Relaxed structures from a DFT study of SiI adsorbed on Si/Ti-terminated C54-TiSi2(131) (axes a < b < c)

They can include metastable forms and reference structures, such as a clean host or a free molecule. Learned potentials proposed many of the starting structures, and made any amorphous part.

A slab (ISi49Ti24), relaxed in rev-vdW-DF2 with the first 36 atoms held:
74
Lattice="11.2998 0 0 -0.3276 9.7828 0 0 0 25" pbc="T T F"
Ti 2.534 0.134 6.02
Si -0.004 1.211 6
Si 8.731 2.317 6.04
Ti 6.192 3.394 6.02
Si 3.653 4.472 6
Si 1.088 5.578 6.04
Ti 9.849 6.655 6.02
Si 7.311 7.733 6
Si 4.746 8.839 6.04
Si 6.667 0.95 6.575
Si 4.103 2.057 6.615
Ti 1.564 3.134 6.596
Si 10.325 4.211 6.575
Si 7.76 5.317 6.615
Ti 5.221 6.395 6.596
Si 2.682 7.472 6.575
Si 0.117 8.578 6.615
Ti 8.879 9.656 6.596
Si 4.083 0.167 8.302
Si 1.518 1.274 8.342
Ti 10.279 2.351 8.322
Si 7.74 3.428 8.302
Si 5.175 4.535 8.342
Ti 2.636 5.612 8.322
Si 0.098 6.689 8.302
Si 8.832 7.796 8.342
Ti 6.294 8.873 8.322
Si 8.189 1.013 8.918
Ti 5.651 2.09 8.898
Si 3.112 3.168 8.878
Si 0.547 4.274 8.918
Ti 9.308 5.351 8.898
Si 6.769 6.428 8.878
Si 4.204 7.535 8.918
Ti 1.666 8.612 8.898
Si 10.427 9.69 8.878
Si 0.525 2.386 10.627
Si 4.171 5.644 10.621
Si 7.829 8.911 10.627
Si 5.606 0.255 10.678
Ti 3.052 1.319 10.665
Si 9.26 3.516 10.674
Ti 6.7 4.588 10.659
Si 1.62 6.777 10.677
Ti 10.36 7.852 10.676
Ti 9.725 1.037 11.225
Si 7.229 2.151 11.187
Ti 2.087 4.304 11.235
Si 10.875 5.414 11.204
Ti 5.739 7.56 11.193
Si 3.244 8.666 11.18
Si 4.611 3.259 11.275
Si 8.263 6.521 11.273
Si 0.626 9.781 11.279
Ti 7.135 0.28 12.887
Si 4.681 1.272 12.89
Ti 10.787 3.534 12.912
Si 8.305 4.551 12.88
Ti 3.171 6.805 12.88
Si 0.68 7.801 12.913
Si 1.996 2.442 12.955
Si 5.665 5.736 12.972
Si 9.29 8.976 12.969
Ti 6.201 3.262 13.447
Si 3.683 4.288 13.448
Ti 2.228 9.771 13.449
Si 0.004 1.007 13.471
Si 8.694 2.146 13.512
Si 1.184 5.388 13.512
Ti 9.847 6.504 13.519
Si 7.254 7.59 13.473
Si 4.778 8.623 13.525
Si -0.107 4.377 15.273
I 10.118 6.638 16.229

A slab (ISi49Ti24), relaxed in rev-vdW-DF2 with the first 36 atoms held:
74
Lattice="11.2998 0 0 -0.3276 9.7828 0 0 0 25" pbc="T T F"
Ti 2.534 0.134 6.02
Si -0.004 1.211 6
Si 8.731 2.317 6.04
Ti 6.192 3.394 6.02
Si 3.653 4.472 6
Si 1.088 5.578 6.04
Ti 9.849 6.655 6.02
Si 7.311 7.733 6
Si 4.746 8.839 6.04
Si 6.667 0.95 6.575
Si 4.103 2.057 6.615
Ti 1.564 3.134 6.596
Si 10.325 4.211 6.575
Si 7.76 5.317 6.615
Ti 5.221 6.395 6.596
Si 2.682 7.472 6.575
Si 0.117 8.578 6.615
Ti 8.879 9.656 6.596
Si 4.083 0.167 8.302
Si 1.518 1.274 8.342
Ti 10.279 2.351 8.322
Si 7.74 3.428 8.302
Si 5.175 4.535 8.342
Ti 2.636 5.612 8.322
Si 0.098 6.689 8.302
Si 8.832 7.796 8.342
Ti 6.294 8.873 8.322
Si 8.189 1.013 8.918
Ti 5.651 2.09 8.898
Si 3.112 3.168 8.878
Si 0.547 4.274 8.918
Ti 9.308 5.351 8.898
Si 6.769 6.428 8.878
Si 4.204 7.535 8.918
Ti 1.666 8.612 8.898
Si 10.427 9.69 8.878
Si 5.628 0.215 10.619
Si 0.501 2.393 10.604
Si 4.164 5.65 10.647
Ti 10.361 7.847 10.649
Si 7.855 8.899 10.611
Ti 3.046 1.312 10.674
Si 9.239 3.53 10.696
Ti 6.698 4.596 10.678
Si 1.637 6.774 10.677
Ti 9.722 1.048 11.219
Si 7.219 2.151 11.178
Ti 2.075 4.297 11.221
Si 10.885 5.414 11.191
Ti 5.771 7.546 11.172
Si 3.239 8.661 11.243
Si 0.939 0.009 11.28
Si 4.602 3.245 11.303
Si 8.275 6.512 11.272
Ti 7.179 0.263 12.847
Si 0.625 7.827 12.804
Si 4.738 1.213 12.864
Ti 10.779 3.538 12.883
Si 8.31 4.543 12.936
Si 1.939 2.464 12.997
Si 5.647 5.754 13.011
Ti 3.116 6.865 13.036
Si 9.336 8.98 12.973
Si 11.204 1.074 13.505
Si 8.696 2.145 13.527
Ti 6.137 3.231 13.475
Si 3.616 4.351 13.462
Si 1.028 5.403 13.509
Ti 9.85 6.522 13.464
Si 7.295 7.564 13.483
Si 4.907 8.593 13.487
Ti 2.568 0.036 13.571
Si 3.781 2.301 14.794
I 2.302 8.046 15.709

A slab (ISi49Ti24), relaxed in rev-vdW-DF2 with the first 36 atoms held:
74
Lattice="11.2998 0 0 -0.3276 9.7828 0 0 0 25" pbc="T T F"
Ti 2.534 0.134 6.02
Si -0.004 1.211 6
Si 8.731 2.317 6.04
Ti 6.192 3.394 6.02
Si 3.653 4.472 6
Si 1.088 5.578 6.04
Ti 9.849 6.655 6.02
Si 7.311 7.733 6
Si 4.746 8.839 6.04
Si 6.667 0.95 6.575
Si 4.103 2.057 6.615
Ti 1.564 3.134 6.596
Si 10.325 4.211 6.575
Si 7.76 5.317 6.615
Ti 5.221 6.395 6.596
Si 2.682 7.472 6.575
Si 0.117 8.578 6.615
Ti 8.879 9.656 6.596
Si 4.083 0.167 8.302
Si 1.518 1.274 8.342
Ti 10.279 2.351 8.322
Si 7.74 3.428 8.302
Si 5.175 4.535 8.342
Ti 2.636 5.612 8.322
Si 0.098 6.689 8.302
Si 8.832 7.796 8.342
Ti 6.294 8.873 8.322
Si 8.189 1.013 8.918
Ti 5.651 2.09 8.898
Si 3.112 3.168 8.878
Si 0.547 4.274 8.918
Ti 9.308 5.351 8.898
Si 6.769 6.428 8.878
Si 4.204 7.535 8.918
Ti 1.666 8.612 8.898
Si 10.427 9.69 8.878
Si 0.51 2.412 10.612
Si 4.178 5.645 10.617
Si 7.821 8.923 10.613
Si 5.603 0.255 10.677
Ti 3.055 1.324 10.685
Si 9.25 3.519 10.68
Ti 6.698 4.594 10.693
Si 1.611 6.784 10.674
Ti 10.352 7.859 10.702
Si 10.842 5.398 11.13
Ti 9.732 1.057 11.202
Si 7.232 2.141 11.162
Si 4.626 3.231 11.239
Ti 5.736 7.567 11.207
Si 3.228 8.663 11.197
Si 0.958 0.008 11.256
Ti 2.087 4.322 11.267
Si 8.243 6.541 11.278
Ti 7.134 0.3 12.882
Si 1.903 2.355 12.932
Ti 10.841 3.545 12.912
Si 8.364 4.558 12.917
Ti 3.154 6.783 12.876
Si 4.685 1.302 12.956
Si 5.692 5.772 13.019
Si 0.622 7.953 13.035
Si 9.266 9.034 12.956
Ti 6.263 3.241 13.42
Si 3.851 4.274 13.435
Si 0.89 5.606 13.352
Ti 9.795 6.594 13.434
Si 11.223 1.034 13.533
Si 8.767 2.129 13.504
Si 7.254 7.614 13.505
Si 4.77 8.622 13.51
Ti 2.259 9.774 13.485
Si 1.912 3.96 14.743
I 1.786 3.15 17.135

A slab (ISi49Ti24), relaxed in rev-vdW-DF2 with the first 36 atoms held:
74
Lattice="11.2998 0 0 -0.3276 9.7828 0 0 0 25" pbc="T T F"
Ti 2.534 0.134 6.02
Si -0.004 1.211 6
Si 8.731 2.317 6.04
Ti 6.192 3.394 6.02
Si 3.653 4.472 6
Si 1.088 5.578 6.04
Ti 9.849 6.655 6.02
Si 7.311 7.733 6
Si 4.746 8.839 6.04
Si 6.667 0.95 6.575
Si 4.103 2.057 6.615
Ti 1.564 3.134 6.596
Si 10.325 4.211 6.575
Si 7.76 5.317 6.615
Ti 5.221 6.395 6.596
Si 2.682 7.472 6.575
Si 0.117 8.578 6.615
Ti 8.879 9.656 6.596
Si 4.083 0.167 8.302
Si 1.518 1.274 8.342
Ti 10.279 2.351 8.322
Si 7.74 3.428 8.302
Si 5.175 4.535 8.342
Ti 2.636 5.612 8.322
Si 0.098 6.689 8.302
Si 8.832 7.796 8.342
Ti 6.294 8.873 8.322
Si 8.189 1.013 8.918
Ti 5.651 2.09 8.898
Si 3.112 3.168 8.878
Si 0.547 4.274 8.918
Ti 9.308 5.351 8.898
Si 6.769 6.428 8.878
Si 4.204 7.535 8.918
Ti 1.666 8.612 8.898
Si 10.427 9.69 8.878
Si 7.783 8.911 10.536
Si 4.192 5.643 10.583
Si 1.654 6.763 10.632
Si 5.578 0.263 10.679
Ti 3.058 1.332 10.664
Si 0.483 2.403 10.696
Si 9.259 3.509 10.709
Ti 6.712 4.592 10.666
Ti 10.358 7.847 10.712
Si 0.99 0.028 11.201
Si 7.22 2.155 11.159
Si 4.62 3.268 11.245
Ti 2.099 4.32 11.213
Si 10.898 5.401 11.178
Ti 5.729 7.568 11.231
Si 3.245 8.665 11.169
Ti 9.721 0.987 11.319
Si 8.264 6.496 11.253
Ti 3.226 6.748 12.843
Si 8.793 8.684 12.81
Ti 7.058 0.308 12.866
Si 4.64 1.314 12.917
Si 2.022 2.455 12.887
Si 5.697 5.688 12.93
Si 0.898 7.573 12.923
Ti 10.796 3.609 12.957
Si 8.325 4.616 12.999
Si 8.644 2.183 13.415
Ti 6.21 3.252 13.439
Ti 9.949 6.547 13.423
Si 10.871 9.404 13.446
Si 3.634 4.259 13.483
Si 4.651 8.698 13.484
Ti 2.225 9.766 13.538
Si 1.233 5.282 13.648
Si 6.9 7.633 13.795
Si 0.374 1.669 14.453
I 2.387 0.787 16.207
